Relaxed point defects in AgAu3Sc4O8 (P63/mmc)

Each is one defect in a periodic cell, named by the atoms that it adds and removes. Nearby atoms may have rearranged, and its site needn't be the most stable one. Unless it was free, the lattice is the bulk crystal's, which may come from another functional.

O in place of one Sc atom (Ag6Au18O49Sc23, charge -4, atomic moments summing to 0.9 μB), loosely relaxed in r2SCAN:
96
Lattice="9.6723 5.5843 0 0 11.1686 0 0 0 12.2548" pbc="T T T"
Sc 1.583 2.708 0.004
Sc 8.092 8.29 0.005
Sc 1.484 8.59 0.297
Sc 8.192 14.182 0.301
O 3.291 1.924 0.93
O 1.603 4.656 0.945
O 6.384 7.508 0.932
O 9.655 12.694 0.932
O 4.745 4.704 0.983
O 3.207 7.467 1.04
O 8.068 10.233 0.952
O 4.925 10.289 0.982
O 6.466 13.052 1.04
O 0.004 2.066 1.105
O 7.609 4.773 1.201
O 2.064 10.362 1.191
O 0.026 9.058 1.825
Ag 3.252 1.894 3.009
Au 1.611 4.652 2.976
Au 4.775 4.673 3.011
Ag 6.42 7.475 3.011
Au 8.05 10.228 2.98
Au 4.895 10.26 3.01
Ag 9.651 12.739 3.04
Au 0.005 1.888 3.076
Au 3.219 7.459 3.059
Au 1.795 10.409 3.15
Au 6.453 13.043 3.059
Au 7.873 4.819 3.161
O 1.625 4.676 5.041
O 8.043 10.257 5.041
O 3.249 1.893 5.127
O 4.816 4.654 5.076
O 9.671 7.395 5.119
O 3.221 7.465 5.104
O 6.423 7.474 5.13
O 4.855 10.238 5.074
O 6.449 13.05 5.105
O 1.555 10.26 5.169
O 9.67 13.057 5.153
O 8.115 15.843 5.178
Sc 1.61 2.802 6.048
Sc 6.451 5.594 6.048
Sc 3.219 11.179 6.041
Sc 4.834 2.808 6.146
Sc -0.001 5.597 6.062
Sc 3.222 5.595 6.078
Sc 1.604 8.393 6.137
Sc 4.836 8.392 6.145
Sc 8.06 8.385 6.053
Sc 6.447 11.179 6.077
Sc 8.066 13.977 6.144
Sc -0.001 0.009 6.244
O -0.001 3.741 7.019
O 1.64 0.967 7.098
O 6.441 3.748 7.089
O 3.204 3.756 7.108
O 1.617 6.502 7.103
O 4.825 6.507 7.107
O 8.033 6.551 7.104
O 3.228 9.335 7.083
O 6.466 9.34 7.109
O 4.844 12.09 7.107
O 8.053 12.083 7.1
O 0.001 9.302 7.206
Au 1.683 0.993 9.128
Ag 0.003 3.661 9.118
Au 7.99 6.572 9.134
Au 8.047 12.095 9.149
Au 3.239 3.77 9.161
Au 1.619 6.521 9.154
Au 4.785 6.547 9.155
Ag 3.14 9.309 9.2
Au 6.432 9.35 9.162
Au 4.885 12.131 9.154
Ag 6.533 14.895 9.207
Au 9.67 14.845 9.28
O 1.809 1.076 11.089
O 7.868 6.652 11.095
O -0.001 3.632 11.188
O 3.256 3.787 11.178
O 1.635 6.528 11.16
O 4.742 6.582 11.177
O 6.419 9.368 11.179
O 8.033 12.099 11.153
O 4.934 12.166 11.175
O 0 9.145 11.265
O 3.17 9.33 11.28
O 6.507 14.914 11.286
Sc -0.001 5.542 11.99
Sc 6.45 5.648 12.134
Sc 3.223 11.234 12.126
Sc 4.877 2.859 12.215
Sc 3.168 5.632 12.226
Sc 4.798 8.444 12.215
Sc 6.507 11.216 12.231

O in place of one Au atom (Ag6Au17O49Sc24, charge -1), loosely relaxed in r2SCAN:
96
Lattice="9.6723 5.5843 0 0 11.1686 0 0 0 12.2548" pbc="T T T"
Sc 0.016 5.58 0.009
Sc 3.242 5.61 0.014
Sc 6.464 5.593 0.017
Sc 3.225 11.182 0
Sc 9.649 5.635 0.241
Sc 8.097 8.339 0.188
O 3.259 1.888 0.919
O 0.009 7.451 0.947
O 1.659 4.666 0.996
O 4.835 4.656 1.019
O 6.321 7.436 0.985
O 3.217 7.454 1.014
O 4.853 10.245 1.015
O 6.461 13.008 1.011
O 0.34 1.985 1.136
O 1.636 10.237 1.071
O 8.071 10.264 1.066
O 8.003 15.71 1.063
O 8.782 7.016 1.689
Au 1.628 4.661 3.033
Ag 3.309 13.054 3.022
Au 4.83 4.656 3.056
Au 3.209 7.445 3.056
Ag 6.316 7.426 3.088
Ag 0.005 7.461 3.056
Au 1.605 10.241 3.099
Au 4.85 10.245 3.057
Au 8.066 10.267 3.094
Au 6.453 13.012 3.056
Au 8.027 15.745 3.101
O 1.606 4.666 5.068
O 4.825 4.659 5.092
O 8.063 4.66 5.128
O 3.214 7.443 5.097
O 1.59 10.238 5.123
O 4.858 10.238 5.099
O 8.044 10.245 5.119
O 3.22 13.019 5.124
O 6.449 13.006 5.1
O 6.449 7.438 5.18
O 9.656 7.421 5.185
O 0 7.46 5.166
Sc 1.559 2.763 6.064
Sc 4.819 2.784 6.105
Sc 3.209 5.577 6.096
Sc 6.445 5.585 6.15
Sc 9.664 5.636 6.123
Sc 8.104 8.346 6.112
Sc 4.845 8.374 6.133
Sc 3.221 11.171 6.109
Sc 9.67 11.17 6.12
Sc 8.061 13.97 6.135
Sc 1.601 8.385 6.157
Sc 6.449 11.158 6.153
O 3.212 3.73 7.117
O 0.01 3.758 7.11
O 4.804 6.501 7.144
O 3.232 9.31 7.087
O 4.838 12.095 7.148
O 6.427 14.878 7.084
O 1.624 6.504 7.151
O 8.035 6.492 7.215
O 6.445 9.314 7.179
O 1.639 12.085 7.17
O 8.051 12.099 7.155
O 9.665 14.901 7.189
Au 3.236 3.745 9.147
Ag 6.446 3.734 9.172
Au 1.62 6.517 9.186
Au 4.826 6.506 9.178
Ag 3.212 9.33 9.178
Au 6.473 9.299 9.224
Ag 9.634 9.32 9.207
Au 1.616 12.075 9.21
Au 4.847 12.088 9.183
Au 8.055 12.095 9.188
Au 9.668 14.94 9.236
Au 8.08 6.511 9.263
O 3.276 3.769 11.184
O 1.631 6.52 11.221
O 4.837 6.5 11.209
O 1.593 12.067 11.247
O 4.868 12.082 11.217
O 8.064 12.07 11.221
O 6.456 3.738 11.262
O 8.126 6.528 11.314
O 3.213 9.329 11.272
O 6.511 9.286 11.271
O 9.657 9.312 11.304
O 0.001 9.4 11.282
Sc 1.68 2.824 12.108
Sc 1.606 8.4 12.235
Sc 4.839 8.384 12.206
Sc 4.872 13.961 12.243
Sc 8.072 13.959 12.206
Sc 6.466 11.152 12.252

O in place of one Au atom (Ag6Au17O49Sc24, charge -3), loosely relaxed in r2SCAN:
96
Lattice="9.6723 5.5843 0 0 11.1686 0 0 0 12.2548" pbc="T T T"
Sc 1.678 2.738 0.009
Sc 3.261 5.562 0.045
Sc 4.845 13.921 0.033
Sc 8.097 13.954 0.028
Sc 3.282 11.186 0.091
Sc 8.126 8.344 0.556
O 0.255 1.689 0.945
O 6.284 7.308 0.9
O 0.062 7.461 0.939
O 4.871 4.63 1.017
O 1.666 4.652 1.04
O 3.25 7.435 1.01
O 1.644 10.198 1.014
O 4.917 10.208 1.019
O 8.107 10.484 1.048
O 3.293 13.013 0.955
O 6.488 13.02 1.017
O 8.111 15.826 1.003
O 8.099 8.278 2.506
Au 4.873 4.628 3.048
Au 1.647 10.182 3.044
Au 8.098 15.825 3.043
Ag 0.226 1.478 3.121
Au 1.653 4.655 3.069
Ag 6.149 7.319 3.103
Ag 0.037 7.408 3.059
Au 3.228 7.441 3.051
Au 4.935 10.212 3.051
Au 8.146 10.516 3.13
Au 6.512 13.039 3.055
O 1.657 4.663 5.106
O 4.886 4.671 5.086
O 3.276 7.455 5.099
O 1.643 10.235 5.084
O 4.938 10.229 5.092
O 6.506 13.026 5.103
O 8.122 15.851 5.095
O 0.066 1.854 5.239
O 0.067 7.459 5.189
O 8.124 10.266 5.182
O 3.272 13.048 5.153
O 6.502 7.456 5.252
Sc 3.291 11.213 6.017
Sc 1.688 2.77 6.115
Sc 3.272 5.585 6.08
Sc 6.501 5.595 6.142
Sc 1.671 8.394 6.131
Sc 8.142 8.377 6.149
Sc 6.515 11.173 6.139
Sc 4.854 13.946 6.062
Sc 8.109 13.976 6.099
Sc 0.057 5.585 6.166
Sc 4.907 8.39 6.165
Sc 0.055 11.197 6.152
O 3.293 3.764 7.144
O 4.85 6.5 7.136
O 0.049 9.324 7.146
O 3.28 9.339 7.074
O 1.699 12.058 7.142
O 4.902 12.092 7.136
O 6.493 14.891 7.076
O 0.075 3.746 7.164
O 1.7 6.522 7.152
O 8.113 6.491 7.208
O 6.505 9.341 7.21
O 8.104 12.131 7.153
Au 3.281 3.748 9.183
Au 1.676 6.504 9.186
Au 4.831 6.49 9.159
Au 0.042 9.303 9.174
Ag 3.265 9.343 9.167
Au 1.703 12.053 9.164
Au 4.899 12.084 9.177
Au 8.101 12.127 9.177
Ag 6.486 14.864 9.167
Ag -0.001 3.679 9.281
Au 8.102 6.522 9.252
Au 6.534 9.302 9.262
O 3.281 3.748 11.213
O 1.687 6.491 11.213
O 4.8 6.461 11.169
O 0.035 9.274 11.195
O 1.721 12.035 11.173
O 4.893 12.069 11.212
O 8.1 12.123 11.192
O 8.099 6.526 11.278
O 3.256 9.318 11.257
O 6.555 9.29 11.301
O 6.488 14.844 11.255
O 0.014 3.693 11.385
Sc 0.038 5.562 12.215
Sc 6.477 5.569 12.172
Sc 1.659 8.37 12.224
Sc 4.892 8.358 12.164
Sc 0.056 11.176 12.157
Sc 6.513 11.153 12.213

O in place of one Au atom (Ag6Au17O49Sc24, charge -2, atomic moments summing to 0.9 μB), loosely relaxed in r2SCAN:
96
Lattice="9.6723 5.5843 0 0 11.1686 0 0 0 12.2548" pbc="T T T"
Sc 1.678 2.741 0.024
Sc 3.266 5.567 0.045
Sc 4.84 13.931 0.04
Sc 8.1 13.961 0.026
Sc 3.28 11.193 0.098
Sc 8.135 8.382 0.477
O 6.354 7.335 0.938
O 0.067 7.453 0.946
O 0.197 1.717 0.969
O 4.876 4.64 1.023
O 1.658 4.661 1.036
O 3.265 7.441 1.017
O 1.641 10.208 1.021
O 4.93 10.223 1.018
O 8.103 10.484 1.032
O 3.284 13.023 0.965
O 6.492 13.013 1.019
O 8.114 15.828 1.013
O 8.119 8.456 2.58
Ag 0.204 1.483 3.116
Au 1.651 4.642 3.065
Au 4.867 4.616 3.054
Ag 6.222 7.258 3.098
Ag 0.075 7.428 3.05
Au 3.249 7.438 3.056
Au 1.646 10.183 3.052
Au 4.92 10.207 3.051
Au 8.097 10.534 3.077
Au 6.515 13.026 3.052
Au 8.102 15.822 3.052
O 1.657 4.654 5.1
O 4.881 4.66 5.089
O 3.28 7.446 5.099
O 1.635 10.229 5.089
O 4.93 10.223 5.09
O 8.113 10.267 5.126
O 6.505 13.008 5.089
O 8.119 15.843 5.098
O 0.063 1.833 5.225
O 0.061 7.443 5.162
O 6.495 7.438 5.229
O 3.266 13.039 5.156
Sc 3.284 11.204 6.023
Sc 1.686 2.76 6.115
Sc 3.269 5.576 6.09
Sc 1.669 8.385 6.13
Sc 8.137 8.367 6.128
Sc 6.505 11.162 6.148
Sc 4.845 13.937 6.066
Sc 8.105 13.966 6.098
Sc 0.057 5.575 6.157
Sc 6.494 5.582 6.153
Sc 4.899 8.382 6.163
Sc 0.052 11.184 6.171
O 0.057 3.739 7.142
O 1.688 6.513 7.148
O 4.85 6.496 7.147
O 0.043 9.301 7.148
O 3.276 9.327 7.078
O 4.902 12.084 7.136
O 8.104 12.112 7.141
O 6.492 14.872 7.076
O 3.287 3.756 7.15
O 8.104 6.493 7.204
O 6.513 9.325 7.198
O 1.691 12.054 7.154
Au 3.277 3.744 9.189
Au 1.68 6.502 9.181
Au 4.845 6.493 9.173
Au 8.101 6.521 9.247
Au 0.04 9.291 9.178
Ag 3.271 9.338 9.176
Au 1.693 12.057 9.177
Au 4.894 12.08 9.175
Au 8.103 12.118 9.167
Ag 6.485 14.857 9.172
Au 6.541 9.291 9.253
Ag 9.665 9.259 9.267
O 3.272 3.751 11.222
O 1.696 6.503 11.211
O 4.824 6.478 11.192
O 0.04 9.281 11.204
O 1.706 12.047 11.193
O 4.883 12.083 11.21
O 8.106 12.13 11.186
O 8.102 6.542 11.278
O 3.275 9.321 11.272
O 6.569 9.283 11.298
O 6.49 14.852 11.267
O 9.671 9.275 11.384
Sc 0.054 5.579 12.187
Sc 6.487 5.573 12.18
Sc 1.67 8.38 12.228
Sc 4.9 8.365 12.193
Sc 0.052 11.179 12.166
Sc 6.501 11.168 12.172

Ag in place of one O atom (Ag7Au18O47Sc24, charge +1), loosely relaxed in r2SCAN:
96
Lattice="9.6723 5.5843 0 0 11.1686 0 0 0 12.2548" pbc="T T T"
Sc 0.06 5.556 0.04
Sc 6.517 5.585 0.017
Sc 8.047 8.403 0.089
O 0.066 7.427 0.947
O 3.321 13.061 0.884
O 1.728 4.634 0.968
O 4.895 4.652 1.013
O 3.24 7.433 1.003
O 6.44 7.444 0.994
O 1.676 10.168 1
O 4.886 10.244 1.013
O 6.505 13.012 1.013
O 8.134 15.785 1.035
O 8.077 10.268 1.071
Au 0.658 1.793 1.957
Au 1.619 4.597 3.014
Au 4.837 4.631 3.045
Au 3.013 7.435 3.034
Au 1.596 10.238 3.043
Au 4.842 10.262 3.048
Ag 9.643 13.03 3.039
Ag 3.353 13.068 3.01
Ag 5.705 7.442 3.063
Au 8.042 10.261 3.108
Au 6.462 13.013 3.05
Au 8.078 15.778 3.074
Ag 8.267 7.417 3.446
O 3.177 1.857 5.108
O 1.557 4.638 5.051
O 4.791 4.659 5.073
O 8.029 4.67 5.106
O 3.15 7.434 5.064
O 4.817 10.231 5.078
O 8.007 10.197 5.136
O 1.533 10.258 5.077
O 6.411 13.002 5.08
O 9.617 13.025 5.133
O 6.432 7.451 5.181
O 9.587 7.433 5.25
Sc 1.54 2.771 6.089
Sc 4.782 2.78 6.099
Sc 3.162 5.572 6.082
Sc 6.394 5.578 6.148
Sc 1.554 8.378 6.106
Sc 4.791 8.369 6.124
Sc 3.18 11.166 6.079
Sc 6.407 11.16 6.129
Sc 9.628 11.168 6.113
Sc 8.015 13.956 6.117
Sc 9.631 5.606 6.172
Sc 8.037 8.364 6.311
O 3.178 3.731 7.1
O 6.394 3.705 7.071
O 1.584 6.506 7.125
O 4.754 6.5 7.133
O 3.174 9.305 7.051
O 9.664 9.353 7.147
O 4.796 12.09 7.127
O 8.008 12.091 7.148
O 9.627 14.883 7.147
O 6.364 9.329 7.193
O 1.607 12.079 7.161
O 7.989 6.462 7.251
Au 3.266 3.752 9.117
Ag 3.223 9.318 9.146
Au 1.621 6.489 9.161
Au 4.829 6.511 9.172
Au 6.445 9.315 9.222
Ag 9.661 9.312 9.242
Au 1.618 12.087 9.189
Au 4.851 12.087 9.161
Au 8.056 12.081 9.186
Ag 6.472 14.891 9.166
Au 9.67 14.88 9.17
Au 8.09 6.512 9.289
O 3.376 3.784 11.146
O 1.663 6.459 11.201
O 4.902 6.512 11.215
O 0.043 9.292 11.206
O 3.277 9.308 11.246
O 1.627 12.072 11.233
O 4.906 12.081 11.2
O 8.115 12.058 11.227
O 8.186 6.554 11.347
O 6.525 9.299 11.262
O 6.543 14.908 11.269
O 0.01 3.652 11.359
Sc 1.784 2.843 11.995
Sc 3.302 5.597 12.243
Sc 1.671 8.339 12.178
Sc 4.868 8.375 12.221
Sc 0.07 11.067 12.228
Sc 6.493 11.174 12.239
Sc 8.117 13.924 12.243
Sc 4.938 13.964 12.21
Sc 3.28 11.159 12.25

Ag in place of one O atom (Ag7Au18O47Sc24, charge +3), loosely relaxed in r2SCAN:
96
Lattice="9.6723 5.5843 0 0 11.1686 0 0 0 12.2548" pbc="T T T"
Sc 0.002 5.539 0.034
Sc 3.262 5.604 0.004
Sc 6.468 5.579 0.002
Sc 1.616 8.314 0.011
Sc 4.786 8.391 0.038
Sc 3.222 11.169 0.012
Sc 6.419 11.189 0.019
O 3.276 1.892 0.941
O 1.666 4.607 1.026
O 4.868 4.668 1.03
O 6.525 7.497 0.951
O 8.014 10.147 0.974
O 1.54 10.243 0.993
O 4.823 10.256 1.049
O 6.477 13.019 1.033
O 9.666 12.979 0.991
O 8.144 15.83 0.991
O 3.192 7.418 1.059
Ag 8.3 7.401 2.48
Au 8.039 10.186 3.014
Au 1.565 10.254 3.029
Ag 3.744 13.062 3.038
Au 8.092 15.828 3.028
Au 1.636 4.602 3.053
Au 4.843 4.663 3.062
Au 3.003 7.423 3.088
Ag 5.728 7.476 3.103
Au 4.827 10.25 3.08
Au 6.549 13.029 3.065
Ag 9.65 13.013 3.07
Au 1.107 1.823 3.226
O 8.042 10.233 5.041
O 1.604 4.631 5.078
O 4.803 4.659 5.083
O 8.054 4.67 5.052
O 3.173 7.427 5.099
O 6.415 7.442 5.149
O 9.654 7.427 5.125
O 1.589 10.247 5.063
O 4.826 10.232 5.097
O 3.219 13.025 5.135
O 6.448 13.017 5.077
O 9.659 13.023 5.135
Sc 4.822 2.787 6.134
Sc 3.199 5.577 6.134
Sc 6.427 5.588 6.12
Sc 9.653 5.593 6.123
Sc 1.591 8.375 6.14
Sc 8.049 8.366 6.09
Sc 3.215 11.162 6.135
Sc 6.44 11.163 6.109
Sc 9.652 11.163 6.122
Sc 8.045 13.96 6.115
Sc 1.581 2.781 6.19
Sc 4.821 8.367 6.162
O 3.214 3.729 7.143
O 6.44 3.721 7.069
O 3.198 9.304 7.1
O 6.446 9.321 7.119
O 9.644 9.32 7.103
O 4.843 12.088 7.146
O 8.035 12.087 7.141
O 9.648 14.905 7.122
O 1.594 6.496 7.157
O 4.798 6.495 7.164
O 8.045 6.504 7.152
O 1.6 12.074 7.182
Au 6.384 9.344 9.132
Au 9.668 14.849 9.136
Au 1.584 0.943 9.222
Ag 0.026 3.716 9.213
Au 3.248 3.746 9.161
Au 1.609 6.476 9.196
Au 4.825 6.514 9.205
Au 8.081 6.525 9.182
Ag 3.2 9.295 9.207
Au 4.836 12.095 9.182
Au 8.049 12.064 9.183
Ag 6.468 14.888 9.167
O 3.307 3.772 11.197
O 1.619 6.455 11.245
O 8.119 6.521 11.245
O 0.013 9.191 11.171
O 6.292 9.384 11.162
O 8.059 12.036 11.236
O 4.842 12.099 11.228
O 1.564 0.959 11.294
O 4.853 6.535 11.259
O 3.198 9.298 11.323
O 6.503 14.904 11.281
O 0.03 3.617 11.361
Sc 7.886 8.465 11.905
Sc 0.008 10.983 12.014
Sc 1.79 2.856 12.121
Sc 8.065 13.899 12.243
Sc 4.903 13.97 12.223

Ag in place of one O atom (Ag7Au18O47Sc24, charge -1), loosely relaxed in r2SCAN:
96
Lattice="9.6723 5.5843 0 0 11.1686 0 0 0 12.2548" pbc="T T T"
Sc 1.539 8.332 0.032
Sc 9.612 11.11 0.005
Sc 6.379 5.547 0.067
Sc 6.364 11.135 0.05
Sc 1.61 2.766 0.358
O 6.272 7.46 0.894
O 3.343 12.935 0.882
O 9.582 12.988 0.932
O 4.76 4.616 1.013
O 3.165 7.413 0.992
O 1.528 10.203 1.003
O 4.743 10.197 0.999
O 7.958 10.185 0.991
O 6.425 13 0.991
O 7.993 15.68 0.994
O 1.584 4.777 1.056
Ag 8.662 7.142 2.118
Au 1.308 2.12 3.035
Ag 0.027 7.412 3.04
Au 3.172 7.435 3.044
Ag 6.115 7.521 3.03
Au 4.785 10.218 3.038
Au 8.052 10.175 3.031
Au 6.611 13.014 3.03
Au 8.05 15.737 3.044
Au 4.798 4.652 3.055
Au 1.63 4.85 3.117
Au 1.574 10.301 3.055
Ag 3.913 13.018 3.096
O 4.82 4.659 5.097
O 3.251 7.442 5.09
O 6.468 7.465 5.117
O 8.113 10.239 5.069
O 1.632 10.295 5.109
O 4.85 10.262 5.074
O 6.493 13.044 5.068
O 8.106 15.84 5.074
O 0.012 1.848 5.234
O 1.648 4.735 5.171
O 0.02 7.459 5.152
O 3.292 13.024 5.3
Sc 6.49 11.171 6.043
Sc 0.027 0.053 6.146
Sc 1.618 2.794 6.103
Sc 6.469 5.598 6.061
Sc 1.636 8.41 6.068
Sc 4.866 8.391 6.104
Sc 8.123 8.371 6.12
Sc 8.094 13.981 6.113
Sc 4.852 2.802 6.185
Sc 0.03 5.604 6.17
Sc 3.241 5.604 6.175
Sc 3.248 11.195 6.19
O 0.018 3.767 7.149
O 6.492 3.755 7.071
O 4.874 6.534 7.133
O 0.026 9.323 7.135
O 3.254 9.296 7.078
O 6.472 9.342 7.107
O 4.944 12.074 7.149
O 8.052 12.11 7.132
O 3.253 3.77 7.206
O 8.032 6.499 7.16
O 1.644 6.574 7.165
O 1.632 12.093 7.244
Au 6.404 9.329 9.131
Au 3.179 3.716 9.241
Ag 6.448 3.758 9.152
Au 1.592 6.524 9.188
Au 4.816 6.493 9.164
Au 8.019 6.494 9.189
Ag 3.169 9.275 9.155
Au 4.875 12.068 9.165
Au 8.03 12.053 9.166
Au 9.656 14.88 9.156
Au 1.549 0.958 9.292
Ag 0.052 3.676 9.276
O 6.403 3.726 11.237
O 1.544 6.482 11.212
O 4.773 6.454 11.193
O 7.996 6.454 11.233
O 3.1 9.28 11.237
O 6.306 9.344 11.161
O 4.828 12.035 11.179
O 7.984 11.997 11.199
O 9.625 14.841 11.187
O 3.105 3.689 11.282
O 1.463 0.983 11.354
O 0.01 3.592 11.424
Sc 7.913 8.376 12.033
Sc 4.784 13.927 12.143
Sc 3.16 5.557 12.204
Sc 4.718 8.354 12.163
Sc 3.143 11.158 12.198
Sc 7.995 13.889 12.153
Sc 9.593 16.65 12.187

Ag in place of one O atom (Ag7Au18O47Sc24, charge -3), loosely relaxed in r2SCAN:
96
Lattice="9.6723 5.5843 0 0 11.1686 0 0 0 12.2548" pbc="T T T"
Sc 9.599 5.593 0.015
Sc 7.95 8.468 0.06
Sc 8.041 14.01 0.139
Sc 1.666 2.949 0.181
O 1.587 4.892 0.815
O 0.033 7.408 0.8
O 7.971 4.741 0.886
O 6.311 7.506 0.924
O 3.295 13.045 0.9
O 4.797 4.711 0.993
O 3.216 7.518 1.001
O 1.574 10.29 1.021
O 4.798 10.282 0.992
O 8.009 10.356 1.004
O 6.346 13.052 0.99
Au 9.579 7.574 2.219
Au 4.781 4.698 3.037
Ag 0.788 6.213 3.037
Au 3.284 7.53 3.037
Ag 6.463 7.655 3.045
Au 4.851 10.253 3.043
Au 6.331 13.033 3.041
Au 8.906 13.987 3.041
Au 1.745 3.679 3.09
Ag 8.171 5.419 3.084
Au 1.534 10.298 3.081
Au 8.059 10.29 3.055
Ag 3.43 12.739 3.065
O 4.833 4.696 5.078
O 3.252 7.502 5.067
O 1.594 10.334 5.13
O 4.845 10.28 5.091
O 8.089 10.294 5.102
O 6.379 13.039 5.086
O 8.058 4.828 5.212
O 6.447 7.501 5.16
O 9.632 7.454 5.179
O 3.259 13.031 5.224
O 1.593 4.798 5.259
O 0.089 7.417 5.278
Sc 8.093 14.04 5.908
Sc 1.576 2.855 5.984
Sc 3.216 5.621 6.093
Sc 1.604 8.441 6.111
Sc 4.852 8.426 6.121
Sc 8.101 8.416 6.108
Sc 6.47 11.215 6.092
Sc 4.832 2.832 6.158
Sc 6.457 5.626 6.156
Sc 9.654 5.685 6.199
Sc 3.214 11.228 6.175
Sc 0.034 5.648 6.28
O 6.467 3.74 7.064
O 4.82 6.572 7.136
O 3.245 9.348 7.09
O 6.448 9.381 7.146
O 7.997 12.189 7.132
O 1.628 0.996 7.226
O 3.239 3.778 7.153
O 1.71 6.615 7.176
O 8.017 6.598 7.236
O 9.661 9.331 7.163
O 4.872 12.111 7.157
O 9.663 14.941 7.15
Ag 6.479 3.747 9.15
Au 3.215 3.766 9.176
Au 1.671 6.625 9.16
Au 4.824 6.577 9.152
Ag 3.202 9.382 9.162
Au 6.438 9.38 9.173
Au 4.825 12.11 9.17
Au 7.995 12.179 9.157
Au 9.646 14.966 9.18
Au 1.563 1.019 9.268
Au 8.047 6.614 9.252
Ag 9.67 9.233 9.254
O 1.661 6.636 11.143
O 3.196 3.78 11.213
O 6.426 3.755 11.237
O 4.802 6.583 11.169
O 3.169 9.385 11.241
O 6.423 9.388 11.212
O 4.805 12.115 11.184
O 7.955 12.17 11.183
O 9.639 14.976 11.222
O 1.496 1.059 11.327
O 8.07 6.648 11.285
O 9.628 9.216 11.371
Sc 9.667 11.228 12.066
Sc 4.821 2.847 12.169
Sc 6.419 5.629 12.208
Sc 3.2 5.662 12.215
Sc 1.566 8.43 12.245
Sc 4.777 8.445 12.181
Sc 3.161 11.243 12.218
Sc 6.405 11.241 12.243

Ag in place of one O atom (Ag7Au18O47Sc24, charge +2, atomic moments summing to 0.8 μB), loosely relaxed in r2SCAN:
96
Lattice="9.6723 5.5843 0 0 11.1686 0 0 0 12.2548" pbc="T T T"
Sc 6.449 5.576 0.002
Sc 4.778 8.384 0.01
Sc 9.665 11.132 0.019
Sc 3.222 11.168 -0.001
Sc 6.417 11.187 0.025
Sc 1.742 2.824 0.073
O 6.457 7.488 0.937
O 1.658 4.688 1.045
O 4.844 4.665 1.017
O 3.181 7.415 1.035
O 1.575 10.215 1.011
O 4.82 10.241 1.038
O 8.007 10.174 0.973
O 3.353 13.026 0.977
O 6.473 13.024 1.018
O 9.654 12.993 0.97
O 8.097 15.804 1.01
Ag 8.215 7.359 2.392
Au 1.011 1.895 2.83
Au 8.046 10.199 3.017
Au 1.577 10.277 3.047
Au 1.626 4.649 3.073
Au 4.835 4.656 3.055
Au 2.983 7.418 3.07
Ag 5.685 7.476 3.119
Au 4.832 10.246 3.07
Ag 3.693 13.034 3.09
Au 6.535 13.022 3.055
Ag 9.636 13.017 3.06
Au 8.075 15.8 3.051
O 8.065 10.232 5.045
O 1.618 4.639 5.094
O 4.813 4.652 5.083
O 8.069 4.661 5.073
O 3.185 7.421 5.088
O 6.437 7.434 5.144
O 4.837 10.23 5.091
O 1.607 10.257 5.078
O 6.457 13.017 5.076
O 9.669 13.024 5.137
O 0.031 1.836 5.152
O 3.236 13.02 5.163
Sc 0.002 0.03 6.117
Sc 3.213 5.57 6.144
Sc 6.445 5.585 6.119
Sc 1.603 8.379 6.127
Sc 8.095 8.351 6.07
Sc 6.458 11.157 6.094
Sc 9.667 11.16 6.135
Sc 4.832 13.953 6.147
Sc 8.062 13.959 6.122
Sc 1.584 2.764 6.154
Sc 4.843 8.366 6.152
Sc 3.227 11.163 6.151
O 3.219 9.293 7.092
O 6.464 9.316 7.113
O 9.659 9.324 7.115
O 4.869 12.078 7.146
O 8.044 12.084 7.139
O 6.453 14.889 7.073
O 9.667 14.9 7.134
O 3.229 3.73 7.166
O 1.61 6.505 7.152
O 4.815 6.497 7.153
O 8.05 6.5 7.166
O 1.624 12.07 7.21
Au 6.404 9.338 9.127
Ag 0.054 3.685 9.232
Au 3.223 3.722 9.193
Au 1.607 6.487 9.184
Au 4.829 6.506 9.188
Au 8.085 6.524 9.2
Au -0.001 9.293 9.152
Ag 3.198 9.3 9.191
Au 4.848 12.087 9.177
Au 8.05 12.066 9.177
Ag 6.468 14.898 9.162
Au 1.591 0.942 9.254
O 3.23 3.724 11.24
O 1.601 6.471 11.225
O 4.839 6.522 11.234
O 0.006 9.267 11.194
O 6.312 9.376 11.159
O 8.049 12.044 11.224
O 4.843 12.088 11.215
O 1.557 0.98 11.335
O 8.118 6.515 11.267
O 3.192 9.302 11.299
O 6.485 14.91 11.265
O 0.046 3.609 11.39
Sc 7.904 8.461 11.94
Sc 0.009 11.031 12.14
Sc 3.24 5.591 12.214
Sc 8.059 13.914 12.221
Sc 4.882 13.965 12.197
Sc 1.603 8.328 12.252
